Relaxed point defects in RuAlSb (Cmce)

Each is one defect in a periodic cell, named by the atoms that it adds and removes. Nearby atoms may have rearranged, and its site needn't be the most stable one. Unless it was free, the lattice is the bulk crystal's, which may come from another functional.

One Al vacancy (Al23Ru24Sb24), relaxed in r2SCAN+rVV10:
71
Lattice="5.8462 -4.2815 8.8045 -5.8462 -4.2815 8.8045 0 0 -26.4135" pbc="T T T"
Al 1.467 -1.73 -22.505
Ru 0.107 -2.48 -20.356
Al -1.521 -2.326 -17.85
Al 1.375 -2.236 -17.938
Ru -0.047 -1.789 -15.853
Sb -1.747 -4.046 -15.555
Sb 1.406 -3.996 -15.574
Sb 4.339 -4.07 -15.051
Al -1.369 -2.085 -13.535
Al 1.504 -2.05 -13.495
Ru -2.472 -4.354 -13.11
Ru 2.502 -4.367 -13.108
Ru 0.063 -2.584 -11.442
Sb 4.371 -4.641 -11.159
Sb -4.337 -4.499 -11.233
Sb -1.451 -4.655 -10.735
Sb 1.498 -4.756 -10.642
Ru -0.057 -6.935 -10.422
Al -1.44 -2.295 -9.151
Al 1.509 -2.329 -9.121
Ru -3.308 -4.246 -8.788
Ru 3.351 -4.212 -8.775
Al -1.726 -6.274 -8.426
Sb 0.796 -7.558 -7.935
Ru 0.014 -1.78 -7.106
Sb 1.464 -4.145 -6.888
Sb -1.514 -3.922 -6.805
Sb -4.392 -3.992 -6.374
Sb 4.346 -3.968 -6.376
Ru -0.204 -6.036 -6.094
Al 1.421 -2.107 -4.844
Al -1.505 -2.004 -4.737
Al 1.652 -6.79 -4.611
Ru -2.565 -4.316 -4.401
Ru 2.569 -4.343 -4.429
Al -1.43 -6.607 -3.992
Ru -0.018 -2.605 -2.767
Sb -4.35 -4.618 -2.395
Sb 4.372 -4.63 -2.403
Sb 1.469 -4.76 -2.097
Sb -1.489 -4.641 -1.981
Ru -0.065 -6.834 -1.585
Al 1.439 -2.404 -0.445
Al -1.465 -2.338 -0.357
Ru -3.273 -4.278 0.008
Ru 3.238 -4.334 -0.016
Al -1.46 -6.267 0.402
Al 1.427 -6.245 0.396
Ru 0.013 -1.7 1.564
Sb -1.47 -3.928 1.994
Sb 1.477 -3.897 2.021
Sb -4.377 -3.978 2.394
Sb 4.344 -4.001 2.388
Ru 0.002 -6.017 2.732
Al -1.49 -2.042 4.144
Ru -2.57 -4.341 4.346
Ru 2.574 -4.232 4.416
Al -1.455 -6.6 4.736
Al 1.507 -6.548 4.733
Sb -4.34 -4.708 6.328
Sb 4.364 -4.684 6.414
Sb -1.416 -4.567 6.714
Sb 1.516 -4.563 6.828
Ru 0.046 -6.8 7.061
Ru -3.121 -4.515 8.676
Ru 3.297 -4.347 8.85
Al -1.389 -6.328 9.12
Al 1.482 -6.278 9.138
Ru -0.04 -6.069 11.54
Al -1.459 -6.637 13.598
Al 1.413 -6.62 13.581
